Relaxed structures from a DFT study of Sn on P's site at the coherent twin boundary on (111) in GaP (F-43m); a rotation twin

They can include metastable forms, forms that only their symmetry keeps from distorting, and reference structures, such as a clean host or a free molecule. Many lattices were held, and may come from another functional. Learned potentials proposed many of the starting structures, and made any amorphous part.

A periodic cell with the fault and a point defect at one site (144 Ga, 143 P and 1 Sn atoms, charge -1), relaxed in r2SCAN:
288
Lattice="11.5961 -6.695 0 0 13.3901 0 0 0 37.8991" pbc="T T T"
P 5.793 -3.343 2.34
P 9.666 -3.348 2.344
P 0.004 -0.001 2.348
P 3.871 0.001 2.344
P 1.939 3.347 2.344
P 9.669 3.345 2.344
P 5.813 3.352 2.34
P 0.005 6.683 2.34
P 7.734 6.696 2.344
P 1.936 10.04 2.344
P 7.735 -0.001 2.353
P 3.87 6.694 2.353
Ga 7.725 -4.458 3.124
Ga 1.94 -1.118 3.139
Ga 5.8 -1.114 3.145
Ga 9.668 -1.12 3.145
Ga 0.005 2.234 3.139
Ga 3.881 2.237 3.124
Ga 7.739 2.232 3.145
Ga 1.938 5.575 3.145
Ga 5.806 5.581 3.145
Ga 9.666 5.577 3.139
Ga 0.005 8.913 3.124
Ga 3.867 8.927 3.145
P 7.716 -4.452 5.476
P 1.938 -1.116 5.495
P 5.799 -1.114 5.507
P 9.669 -1.122 5.507
P 0.006 2.23 5.495
P 3.892 2.243 5.476
P 7.742 2.233 5.507
P 1.939 5.573 5.507
P 5.809 5.582 5.507
P 9.67 5.579 5.495
P 0.006 8.902 5.476
P 3.867 8.929 5.507
Ga 9.644 -5.565 6.263
Ga 3.865 -2.228 6.306
Ga 7.731 -2.232 6.298
Ga 1.964 1.13 6.263
Ga 5.807 1.12 6.298
Ga 9.672 1.11 6.298
Ga 0.006 4.455 6.306
Ga 3.877 4.463 6.298
Ga 7.744 4.467 6.306
Ga 1.937 7.805 6.298
Ga 5.801 7.815 6.298
Ga 0.006 11.128 6.263
P 9.65 -5.568 8.599
P 1.958 1.127 8.599
P 0.006 11.135 8.599
P 3.862 -2.227 8.67
P 7.733 -2.233 8.66
P 5.805 1.119 8.659
P 9.672 1.113 8.66
P 0.006 4.453 8.67
P 3.875 4.462 8.659
P 7.745 4.468 8.67
P 1.936 7.808 8.659
P 5.803 7.814 8.659
Ga 0.006 0 9.317
Ga 9.662 -3.361 9.463
Ga 5.797 -3.343 9.461
Ga 3.863 0.013 9.463
Ga 7.737 0 9.454
Ga 1.946 3.334 9.463
Ga 9.684 3.347 9.463
Ga 5.811 3.351 9.461
Ga 0.006 6.686 9.461
Ga 3.871 6.695 9.454
Ga 7.744 6.708 9.463
Ga 1.923 10.043 9.463
P 5.789 -3.34 11.839
P 9.624 -3.308 11.843
Sn 0.003 0 11.832
P 3.925 0.018 11.842
P 7.734 0 11.831
P 9.654 3.29 11.842
P 1.979 3.387 11.842
P 5.814 3.355 11.839
P 0.003 6.681 11.839
P 3.869 6.695 11.831
P 7.678 6.713 11.842
P 1.949 9.986 11.843
Ga 3.852 -2.222 12.615
Ga 7.71 -2.208 12.623
Ga 5.834 1.125 12.623
Ga 9.658 1.083 12.623
Ga 0.003 4.444 12.615
Ga 3.893 4.487 12.623
Ga 7.751 4.473 12.615
Ga 1.944 7.778 12.623
Ga 5.768 7.82 12.623
Ga 9.558 -5.517 12.674
Ga 2.043 1.178 12.674
Ga 0.003 11.034 12.674
P 9.624 -5.556 15.04
P 3.862 -2.229 14.989
P 7.722 -2.23 14.999
P 1.972 1.139 15.04
P 5.804 1.124 14.999
P 9.668 1.108 14.999
P 0 4.46 14.99
P 3.875 4.465 14.999
P 7.735 4.466 14.989
P 1.929 7.803 14.999
P 5.793 7.82 14.999
P 0 11.114 15.04
Ga 7.711 -4.451 15.821
Ga 1.928 -1.112 15.772
Ga 5.793 -1.109 15.777
Ga 9.661 -1.122 15.777
Ga 0 2.227 15.772
Ga 3.884 2.244 15.821
Ga 7.738 2.234 15.777
Ga 1.935 5.573 15.777
Ga 5.803 5.586 15.777
Ga 9.668 5.583 15.772
Ga 0 8.905 15.821
Ga 3.857 8.929 15.778
P 7.709 -4.452 18.186
P 11.592 -4.461 18.152
P 1.93 -1.115 18.152
P 5.79 -1.111 18.153
P 9.659 -1.12 18.153
P 3.879 2.243 18.186
P 7.732 2.235 18.153
P 11.592 2.213 18.186
P 1.93 5.575 18.153
P 5.799 5.584 18.153
P 9.659 5.58 18.152
P 3.857 8.93 18.153
Ga 11.592 -6.694 18.934
Ga 9.659 -3.349 18.942
Ga 3.859 0.003 18.942
Ga 7.727 0.001 18.934
Ga 1.929 3.346 18.942
Ga 9.662 3.35 18.942
Ga 3.862 6.696 18.934
Ga 7.729 6.698 18.942
Ga 1.926 10.045 18.942
Ga 5.78 -3.338 18.954
Ga 11.592 -0.016 18.954
Ga 5.809 3.357 18.954
P 9.658 -3.346 21.314
P 3.86 0.001 21.314
P 7.725 0.001 21.308
P 11.591 -0.007 21.322
P 1.927 3.349 21.314
P 9.658 3.349 21.314
P 5.8 3.353 21.322
P 3.86 6.696 21.308
P 7.725 6.696 21.314
P 11.591 6.696 21.308
P 1.928 10.044 21.314
P 5.785 10.048 21.322
Ga 7.725 -2.23 22.096
Ga 11.591 -2.236 22.105
Ga 1.927 1.116 22.095
Ga 5.794 1.117 22.096
Ga 9.658 1.116 22.095
Ga 3.861 4.465 22.096
Ga 7.73 4.467 22.105
Ga 11.591 4.465 22.095
Ga 1.928 7.811 22.096
Ga 5.792 7.812 22.096
Ga 9.658 7.811 22.095
Ga 3.855 11.162 22.105
P 7.724 -2.23 24.466
P 11.59 -2.233 24.473
P 1.926 1.116 24.466
P 5.792 1.116 24.466
P 9.657 1.116 24.466
P 3.859 4.465 24.466
P 7.726 4.465 24.472
P 11.59 4.465 24.465
P 1.927 7.811 24.466
P 5.791 7.811 24.466
P 9.657 7.811 24.466
P 3.857 11.16 24.472
Ga 3.859 2.232 25.25
Ga 11.59 2.233 25.25
Ga 7.724 8.927 25.25
Ga 11.59 -4.464 25.254
Ga 5.792 -1.114 25.253
Ga 9.656 -1.115 25.253
Ga 7.725 2.232 25.252
Ga 1.927 5.58 25.253
Ga 5.791 5.58 25.253
Ga 9.658 5.581 25.253
Ga 3.858 8.927 25.253
Ga 1.925 12.276 25.254
P 11.59 -4.464 27.62
P 5.792 -1.115 27.619
P 9.657 -1.115 27.619
P 3.859 2.232 27.617
P 7.725 2.232 27.619
P 11.59 2.232 27.617
P 1.927 5.58 27.619
P 5.792 5.58 27.619
P 9.658 5.58 27.619
P 3.859 8.927 27.619
P 7.724 8.927 27.617
P 1.926 12.275 27.619
Ga 9.657 -3.348 28.41
Ga 3.859 0 28.41
Ga 7.725 0 28.411
Ga 11.59 0 28.411
Ga 1.927 3.348 28.41
Ga 5.792 3.348 28.411
Ga 9.658 3.348 28.41
Ga 3.859 6.695 28.411
Ga 7.725 6.695 28.41
Ga 11.59 6.695 28.412
Ga 1.926 10.043 28.41
Ga 5.792 10.043 28.411
P 9.66 -3.348 30.788
P 3.862 0 30.788
P 7.727 0 30.788
P 11.593 0 30.788
P 1.93 3.347 30.788
P 5.795 3.347 30.788
P 9.66 3.347 30.788
P 3.862 6.695 30.788
P 7.727 6.695 30.788
P 11.593 6.695 30.788
P 1.929 10.042 30.788
P 5.795 10.042 30.788
Ga 11.593 -4.464 31.577
Ga 5.795 -1.116 31.578
Ga 9.66 -1.116 31.578
Ga 3.862 2.232 31.579
Ga 7.728 2.231 31.578
Ga 11.593 2.232 31.579
Ga 1.93 5.579 31.578
Ga 5.795 5.579 31.578
Ga 9.66 5.579 31.577
Ga 3.862 8.926 31.578
Ga 7.728 8.926 31.579
Ga 1.93 12.274 31.577
P 7.73 -4.464 33.942
P 1.931 -1.116 33.939
P 5.797 -1.116 33.94
P 9.663 -1.117 33.94
P -0.001 2.23 33.939
P 3.865 2.231 33.942
P 7.73 2.231 33.94
P 1.932 5.578 33.94
P 5.797 5.579 33.94
P 9.664 5.579 33.939
P -0.001 8.926 33.942
P 3.865 8.926 33.94
Ga 9.663 -5.58 34.731
Ga 3.864 -2.232 34.727
Ga 7.73 -2.232 34.731
Ga 1.932 1.115 34.731
Ga 5.799 1.115 34.731
Ga 9.663 1.115 34.731
Ga 0 4.461 34.727
Ga 3.865 4.463 34.731
Ga 7.732 4.463 34.727
Ga 1.933 7.81 34.731
Ga 5.797 7.81 34.731
Ga 0 11.158 34.731
P 9.666 -5.58 37.093
P 3.865 -2.231 37.088
P 7.732 -2.232 37.093
P 1.935 1.115 37.093
P 5.802 1.115 37.093
P 9.666 1.113 37.093
P 0.002 4.459 37.088
P 3.869 4.463 37.093
P 7.736 4.464 37.087
P 1.936 7.808 37.094
P 5.799 7.811 37.093
P 0.002 11.157 37.093
Ga 5.796 -3.345 37.881
Ga 9.666 -3.348 37.883
Ga 0.003 -0.001 37.887
Ga 3.869 -0.001 37.883
Ga 7.734 -0.001 37.889
Ga 1.936 3.347 37.883
Ga 5.806 3.349 37.88
Ga 9.666 3.346 37.883
Ga 0.003 6.688 37.88
Ga 3.869 6.694 37.889
Ga 7.733 6.694 37.883
Ga 1.936 10.041 37.883

A periodic cell with the fault and a point defect at one site (144 Ga, 143 P and 1 Sn atoms, charge -1), relaxed in r2SCAN:
288
Lattice="11.5961 -6.695 0 0 13.3901 0 0 0 37.8991" pbc="T T T"
P 5.794 -3.346 2.35
P 9.644 -3.336 2.319
P 0.001 0 2.342
P 3.866 0 2.341
P 7.728 0.003 2.349
P 1.934 3.348 2.341
P 9.668 3.349 2.349
P 5.819 3.359 2.319
P -0.001 6.691 2.35
P 3.867 6.691 2.349
P 7.734 6.698 2.349
P 1.933 10.019 2.319
Ga 7.73 -4.459 3.142
Ga 11.571 -4.448 3.11
Ga 5.795 -1.113 3.147
Ga 9.659 -1.116 3.142
Ga 3.893 2.247 3.109
Ga 7.734 2.236 3.142
Ga 1.933 5.575 3.146
Ga 5.803 5.58 3.142
Ga 9.668 5.582 3.147
Ga 0.003 8.924 3.142
Ga 3.863 8.923 3.142
Ga 1.934 12.244 3.11
P 11.574 -4.45 5.449
P 3.889 2.245 5.449
P 1.933 12.248 5.449
P 7.734 -4.463 5.505
P 5.798 -1.116 5.511
P 9.665 -1.118 5.505
P 7.729 2.233 5.505
P 1.933 5.579 5.511
P 5.798 5.577 5.505
P 9.664 5.58 5.511
P 0.002 8.929 5.505
P 3.864 8.929 5.505
Ga 1.934 1.116 6.152
Ga 9.671 -5.577 6.304
Ga 3.861 -2.226 6.305
Ga 7.732 -2.232 6.304
Ga 5.792 1.117 6.304
Ga 9.664 1.116 6.289
Ga 0.003 4.456 6.305
Ga 3.864 4.457 6.304
Ga 7.731 4.463 6.304
Ga 1.933 7.812 6.304
Ga 5.799 7.811 6.289
Ga 0.006 11.164 6.304
P 7.742 -2.238 8.67
P 11.579 -2.178 8.673
Sn 1.933 1.116 8.654
P 5.854 1.105 8.672
P 9.664 1.116 8.653
P 11.558 4.421 8.673
P 3.884 4.518 8.672
P 7.72 4.457 8.671
P 1.933 7.824 8.67
P 5.798 7.812 8.653
P 9.607 7.8 8.672
P 3.903 11.116 8.673
Ga 9.678 -3.355 9.458
Ga 3.974 -0.061 9.5
Ga 7.764 -0.005 9.451
Ga 11.585 0.031 9.452
Ga 5.785 3.34 9.458
Ga 9.642 3.321 9.452
Ga 1.934 3.472 9.5
Ga 11.488 6.633 9.501
Ga 3.878 6.727 9.451
Ga 7.698 6.69 9.452
Ga 5.82 10.018 9.451
Ga 1.933 10.059 9.459
P 5.804 -3.351 11.84
P 9.671 -3.352 11.847
P 7.738 -0.002 11.84
P 5.791 3.343 11.847
P 9.657 3.343 11.841
P -0.001 6.702 11.84
P 3.867 6.703 11.84
P 7.724 6.693 11.841
P 1.932 10.051 11.847
P 3.899 -0.019 11.881
P 1.933 3.386 11.881
P 11.562 6.676 11.881
Ga 7.737 -2.235 12.624
Ga 11.594 -2.22 12.648
Ga 1.933 1.116 12.588
Ga 5.809 1.112 12.648
Ga 9.663 1.116 12.631
Ga 3.867 4.476 12.648
Ga 7.725 4.46 12.625
Ga 11.586 4.456 12.648
Ga 1.933 7.818 12.624
Ga 5.798 7.811 12.631
Ga 9.652 7.807 12.648
Ga 3.874 11.151 12.648
P 9.655 -5.575 15.015
P 7.729 -2.231 15
P 11.588 -2.226 15.015
P 1.932 1.116 14.977
P 5.807 1.121 15.015
P 9.664 1.116 15.004
P 3.874 4.469 15.015
P 7.732 4.464 15
P 1.932 7.81 15
P 5.798 7.812 15.004
P -0.001 11.149 15.015
P 3.866 11.148 15.015
Ga 7.726 -4.459 15.793
Ga 1.933 -1.111 15.778
Ga 5.798 -1.115 15.786
Ga 9.657 -1.113 15.793
Ga 0.004 2.23 15.778
Ga 3.861 2.229 15.778
Ga 7.736 2.236 15.793
Ga 1.933 5.579 15.786
Ga 5.804 5.583 15.793
Ga 9.663 5.579 15.786
Ga 0.001 8.921 15.793
Ga 3.864 8.92 15.793
P 7.728 -4.461 18.163
P 1.932 -1.115 18.152
P 5.798 -1.116 18.158
P 9.66 -1.114 18.163
P 0 2.232 18.152
P 3.864 2.232 18.152
P 7.733 2.234 18.163
P 1.932 5.58 18.158
P 5.801 5.581 18.163
P 9.663 5.579 18.158
P 0 8.924 18.163
P 3.865 8.923 18.163
Ga 5.796 -3.346 18.945
Ga 9.664 -3.348 18.94
Ga 0 0.001 18.939
Ga 3.864 0.001 18.938
Ga 7.728 0.002 18.945
Ga 1.932 3.347 18.938
Ga 5.797 3.347 18.94
Ga 9.665 3.349 18.945
Ga -0.001 6.693 18.945
Ga 3.865 6.693 18.945
Ga 7.732 6.697 18.945
Ga 1.932 10.044 18.94
P 5.797 -3.347 21.314
P 9.664 -3.348 21.31
P 0 0 21.309
P 3.865 0 21.309
P 7.729 0.001 21.314
P 1.932 3.347 21.308
P 5.797 3.347 21.31
P 9.664 3.348 21.314
P -0.001 6.694 21.314
P 3.865 6.694 21.314
P 7.731 6.696 21.314
P 1.932 10.043 21.31
Ga 9.664 -5.579 22.096
Ga 3.864 -2.231 22.096
Ga 7.731 -2.232 22.096
Ga 1.932 1.116 22.095
Ga 5.796 1.116 22.096
Ga 9.663 1.116 22.098
Ga 0 4.462 22.096
Ga 3.864 4.462 22.096
Ga 7.73 4.463 22.096
Ga 1.932 7.812 22.096
Ga 5.798 7.811 22.098
Ga 0 11.159 22.096
P 9.664 -5.579 24.464
P 3.865 -2.232 24.464
P 7.731 -2.232 24.464
P 1.932 1.116 24.463
P 5.797 1.116 24.464
P 9.663 1.116 24.465
P 0 4.463 24.464
P 3.865 4.463 24.464
P 7.73 4.463 24.464
P 1.932 7.811 24.464
P 5.798 7.811 24.465
P 0 11.159 24.464
Ga 1.932 5.579 25.25
Ga 9.663 5.579 25.25
Ga 7.731 -4.464 25.25
Ga 1.932 -1.116 25.25
Ga 5.798 -1.116 25.25
Ga 9.663 -1.116 25.25
Ga 0 2.232 25.25
Ga 3.864 2.231 25.25
Ga 7.73 2.231 25.25
Ga 5.797 5.579 25.25
Ga 0 8.927 25.25
Ga 3.865 8.927 25.25
P 7.731 -4.463 27.615
P 1.933 -1.116 27.615
P 5.798 -1.116 27.615
P 9.663 -1.116 27.615
P -0.001 2.232 27.614
P 3.865 2.231 27.614
P 7.73 2.232 27.614
P 1.932 5.579 27.615
P 5.798 5.579 27.614
P 9.663 5.579 27.614
P 0 8.927 27.615
P 3.865 8.926 27.615
Ga 5.798 -3.348 28.408
Ga 9.663 -3.348 28.409
Ga 0 0 28.408
Ga 3.865 0 28.408
Ga 7.73 0 28.408
Ga 1.932 3.347 28.407
Ga 5.798 3.347 28.409
Ga 9.663 3.347 28.408
Ga -0.001 6.695 28.408
Ga 3.865 6.695 28.408
Ga 7.73 6.695 28.408
Ga 1.932 10.042 28.409
P 5.797 -3.348 30.784
P 9.663 -3.348 30.784
P 0.001 0 30.783
P 3.864 0 30.783
P 7.73 0 30.783
P 1.933 3.346 30.783
P 5.798 3.348 30.785
P 9.664 3.347 30.783
P -0.001 6.694 30.783
P 3.866 6.694 30.783
P 7.731 6.695 30.783
P 1.933 10.042 30.785
Ga 7.73 -4.463 31.576
Ga 1.933 -1.116 31.576
Ga 5.797 -1.115 31.573
Ga 9.663 -1.116 31.576
Ga 0 2.232 31.576
Ga 3.865 2.232 31.576
Ga 7.732 2.232 31.576
Ga 1.933 5.578 31.573
Ga 5.799 5.58 31.576
Ga 9.664 5.58 31.572
Ga 0 8.926 31.576
Ga 3.865 8.926 31.576
P 7.729 -4.463 33.937
P 1.932 -1.116 33.937
P 5.795 -1.115 33.932
P 9.662 -1.115 33.937
P 0 2.231 33.937
P 3.865 2.231 33.937
P 7.732 2.232 33.937
P 1.932 5.576 33.932
P 5.799 5.58 33.937
P 9.666 5.581 33.932
P 0 8.925 33.937
P 3.865 8.925 33.937
Ga 9.662 -5.579 34.727
Ga 3.865 -2.232 34.727
Ga 7.726 -2.229 34.724
Ga 1.933 1.116 34.731
Ga 5.799 1.116 34.727
Ga 9.663 1.116 34.731
Ga -0.001 4.463 34.727
Ga 3.866 4.464 34.727
Ga 7.736 4.466 34.724
Ga 1.933 7.805 34.724
Ga 5.798 7.81 34.731
Ga 0 11.157 34.727
P 9.663 -5.578 37.087
P 7.721 -2.226 37.082
P 11.595 -2.232 37.087
P 1.933 1.116 37.092
P 5.799 1.117 37.086
P 9.664 1.116 37.093
P 3.867 4.463 37.087
P 7.741 4.469 37.082
P 1.933 7.799 37.082
P 5.798 7.811 37.094
P 0.001 11.157 37.087
P 3.865 11.157 37.087
Ga 5.795 -3.347 37.887
Ga 9.653 -3.341 37.866
Ga 3.868 -0.001 37.883
Ga 7.729 0.003 37.886
Ga 1.933 3.35 37.883
Ga 9.667 3.348 37.886
Ga 5.809 3.354 37.866
Ga -0.001 6.692 37.887
Ga 3.867 6.692 37.886
Ga 7.733 6.697 37.886
Ga 11.594 6.694 37.884
Ga 1.933 10.03 37.866

A periodic cell with the fault and a point defect at one site (144 Ga, 143 P and 1 Sn atoms, charge -1), relaxed in r2SCAN:
288
Lattice="11.5961 -6.695 0 0 13.3901 0 0 0 37.8991" pbc="T T T"
P 5.796 -3.346 2.347
P 9.663 -3.346 2.348
P 0 0.001 2.349
P 3.866 0.001 2.348
P 7.73 0.002 2.346
P 1.933 3.348 2.348
P 5.799 3.349 2.349
P 9.666 3.349 2.347
P 0 6.694 2.347
P 3.866 6.694 2.346
P 7.733 6.697 2.347
P 1.933 10.043 2.348
Ga 7.729 -4.461 3.138
Ga 1.933 -1.115 3.141
Ga 5.799 -1.115 3.141
Ga 9.661 -1.114 3.138
Ga 0.001 2.233 3.141
Ga 3.866 2.232 3.141
Ga 7.734 2.234 3.138
Ga 1.934 5.58 3.141
Ga 5.801 5.582 3.138
Ga 9.664 5.58 3.141
Ga 0.001 8.925 3.138
Ga 3.865 8.924 3.138
P 7.726 -4.459 5.498
P 1.933 -1.115 5.501
P 5.797 -1.115 5.502
P 9.658 -1.113 5.498
P 0 2.232 5.501
P 3.865 2.232 5.501
P 7.736 2.235 5.498
P 1.933 5.578 5.501
P 5.804 5.582 5.498
P 9.665 5.58 5.502
P 0.001 8.921 5.498
P 3.865 8.921 5.497
Ga 9.658 -5.574 6.287
Ga 7.729 -2.23 6.298
Ga 11.59 -2.229 6.287
Ga 1.933 1.117 6.304
Ga 5.804 1.121 6.287
Ga 9.664 1.116 6.298
Ga 3.872 4.466 6.287
Ga 7.733 4.465 6.298
Ga 1.933 7.809 6.298
Ga 5.798 7.811 6.298
Ga 0.002 11.151 6.287
Ga 3.864 11.152 6.287
P 9.652 -5.573 8.641
P 11.585 -2.226 8.642
P 5.808 1.121 8.642
P 3.876 4.469 8.641
P -0.001 11.146 8.642
P 3.864 11.146 8.641
P 7.729 -2.231 8.659
P 1.932 1.116 8.658
P 9.663 1.115 8.658
P 7.732 4.464 8.658
P 1.932 7.809 8.658
P 5.797 7.811 8.658
Ga 3.886 -0.013 9.426
Ga 1.933 3.372 9.426
Ga 11.574 6.683 9.426
Ga 9.663 -3.348 9.458
Ga 7.731 0 9.458
Ga 5.798 3.347 9.458
Ga 9.664 3.346 9.458
Ga -0.001 6.694 9.459
Ga 3.866 6.695 9.458
Ga 7.73 6.696 9.458
Ga 1.932 10.042 9.458
Ga 5.797 10.042 9.459
P 9.662 -3.348 11.833
P 3.886 -0.014 11.779
P 7.728 0.001 11.832
P 11.594 -0.004 11.832
P 5.797 3.346 11.833
P 9.665 3.347 11.832
P 1.932 3.372 11.779
P 3.865 6.692 11.832
P 7.731 6.696 11.832
P 11.573 6.682 11.778
P 1.931 10.042 11.833
P 5.794 10.042 11.832
Ga 1.931 1.115 12.497
Ga 9.67 -5.581 12.632
Ga 3.86 -2.226 12.632
Ga 7.728 -2.232 12.627
Ga 5.789 1.114 12.631
Ga 9.662 1.115 12.623
Ga 0.003 4.456 12.632
Ga 3.86 4.456 12.631
Ga 7.731 4.463 12.627
Ga 1.932 7.809 12.627
Ga 5.797 7.81 12.623
Ga 0.002 11.165 12.632
P 7.719 -2.227 14.993
P 11.557 -2.191 15
Sn 1.931 1.115 15
P 5.852 1.127 14.999
P 9.662 1.114 14.987
P 11.577 4.408 15
P 3.902 4.504 14.999
P 7.739 4.468 14.993
P 1.931 7.798 14.993
P 5.796 7.81 14.987
P 9.607 7.822 15
P 3.88 11.103 15
Ga 11.485 -4.401 15.829
Ga 5.784 -1.11 15.774
Ga 9.639 -1.095 15.776
Ga 7.76 2.239 15.776
Ga 11.586 2.199 15.776
Ga 3.974 2.294 15.828
Ga 1.932 5.564 15.774
Ga 5.819 5.601 15.776
Ga 9.674 5.585 15.774
Ga 3.872 8.895 15.776
Ga 7.698 8.933 15.777
Ga 1.931 12.146 15.829
P 5.794 -1.115 18.149
P 1.932 5.575 18.149
P 9.666 5.58 18.149
P 7.725 -4.457 18.155
P 11.556 -4.442 18.197
P 9.654 -1.116 18.154
P 7.735 2.238 18.154
P 3.904 2.253 18.196
P 5.806 5.579 18.154
P 0.002 8.918 18.154
P 3.86 8.918 18.154
P 1.931 12.228 18.197
Ga 0.004 0.002 18.93
Ga 3.859 0.002 18.929
Ga 7.726 0.005 18.934
Ga 11.592 -0.008 18.934
Ga 1.932 3.34 18.929
Ga 9.669 3.347 18.934
Ga 3.868 6.688 18.934
Ga 7.733 6.7 18.934
Ga 5.789 10.042 18.934
Ga 9.643 -3.338 18.978
Ga 5.816 3.357 18.977
Ga 1.931 10.019 18.978
P 9.648 -3.339 21.342
P 3.866 -0.002 21.309
P 7.727 0.002 21.31
P 1.932 3.347 21.309
P 9.666 3.349 21.31
P 5.813 3.355 21.341
P -0.001 6.69 21.31
P 3.865 6.69 21.31
P 7.734 6.697 21.31
P 11.595 6.694 21.31
P 1.932 10.024 21.342
P 5.794 10.043 21.31
Ga 9.664 -5.579 22.098
Ga 3.864 -2.232 22.098
Ga 7.718 -2.225 22.109
Ga 1.933 1.115 22.091
Ga 5.796 1.115 22.098
Ga 9.663 1.115 22.091
Ga 0 4.461 22.098
Ga 3.865 4.461 22.098
Ga 7.742 4.47 22.109
Ga 1.932 7.795 22.109
Ga 5.797 7.81 22.091
Ga 0 11.158 22.098
P 9.664 -5.58 24.471
P 3.866 -2.232 24.47
P 7.724 -2.229 24.477
P 1.933 1.115 24.465
P 5.798 1.115 24.47
P 9.663 1.116 24.464
P 0.001 4.463 24.47
P 3.865 4.463 24.47
P 7.737 4.466 24.477
P 1.932 7.803 24.477
P 5.798 7.81 24.464
P 0 11.159 24.471
Ga 7.73 -4.464 25.251
Ga 1.933 -1.116 25.251
Ga 5.794 -1.114 25.26
Ga 9.663 -1.116 25.251
Ga 0.001 2.231 25.251
Ga 3.864 2.23 25.251
Ga 7.732 2.231 25.251
Ga 1.933 5.574 25.26
Ga 5.798 5.58 25.251
Ga 9.667 5.581 25.26
Ga -0.001 8.926 25.251
Ga 3.865 8.925 25.251
P 7.73 -4.463 27.62
P 1.933 -1.115 27.621
P 5.797 -1.115 27.626
P 9.664 -1.115 27.62
P 0.001 2.231 27.621
P 3.865 2.231 27.62
P 7.732 2.232 27.62
P 1.933 5.577 27.626
P 5.799 5.58 27.62
P 9.665 5.58 27.626
P 0 8.926 27.62
P 3.866 8.926 27.62
Ga 5.798 -3.348 28.412
Ga 9.664 -3.348 28.409
Ga 0.001 0.001 28.414
Ga 3.864 0.001 28.413
Ga 7.731 0.001 28.411
Ga 1.933 3.345 28.413
Ga 5.798 3.347 28.41
Ga 9.664 3.347 28.411
Ga 0 6.695 28.412
Ga 3.866 6.695 28.411
Ga 7.731 6.696 28.411
Ga 1.933 10.042 28.409
P 5.798 -3.348 30.791
P 9.664 -3.347 30.79
P 0.001 0.001 30.793
P 3.865 0.001 30.792
P 7.731 0 30.791
P 1.933 3.347 30.792
P 5.798 3.348 30.79
P 9.664 3.348 30.791
P 0 6.695 30.791
P 3.866 6.695 30.79
P 7.731 6.695 30.791
P 1.933 10.043 30.789
Ga 7.731 -4.463 31.579
Ga 1.933 -1.116 31.58
Ga 5.799 -1.115 31.579
Ga 9.664 -1.116 31.579
Ga 0 2.232 31.58
Ga 3.866 2.232 31.58
Ga 7.731 2.232 31.579
Ga 1.933 5.579 31.579
Ga 5.799 5.579 31.579
Ga 9.664 5.579 31.579
Ga 0.001 8.927 31.579
Ga 3.865 8.927 31.579
P 7.731 -4.463 33.943
P 1.933 -1.115 33.944
P 5.798 -1.115 33.943
P 9.663 -1.116 33.943
P 0 2.232 33.944
P 3.865 2.232 33.944
P 7.731 2.232 33.943
P 1.933 5.579 33.943
P 5.798 5.579 33.943
P 9.664 5.58 33.943
P 0 8.927 33.943
P 3.865 8.927 33.943
Ga 9.663 -5.579 34.731
Ga 3.865 -2.231 34.731
Ga 7.731 -2.231 34.731
Ga 1.933 1.116 34.732
Ga 5.798 1.116 34.731
Ga 9.663 1.116 34.731
Ga 0 4.464 34.731
Ga 3.865 4.464 34.731
Ga 7.731 4.464 34.731
Ga 1.933 7.811 34.731
Ga 5.798 7.811 34.731
Ga 0 11.158 34.731
P 9.664 -5.578 37.095
P 3.865 -2.231 37.094
P 7.731 -2.231 37.094
P 1.933 1.116 37.096
P 5.798 1.117 37.094
P 9.664 1.116 37.094
P 0 4.463 37.094
P 3.866 4.463 37.094
P 7.732 4.464 37.095
P 1.933 7.811 37.094
P 5.799 7.812 37.094
P 0.001 11.159 37.095
Ga 5.798 -3.346 37.884
Ga 9.663 -3.347 37.885
Ga 0 0.001 37.886
Ga 3.866 0.001 37.885
Ga 7.731 0.001 37.884
Ga 1.933 3.348 37.885
Ga 5.799 3.349 37.886
Ga 9.665 3.348 37.884
Ga 0 6.695 37.884
Ga 3.866 6.695 37.884
Ga 7.732 6.696 37.884
Ga 1.933 10.043 37.885
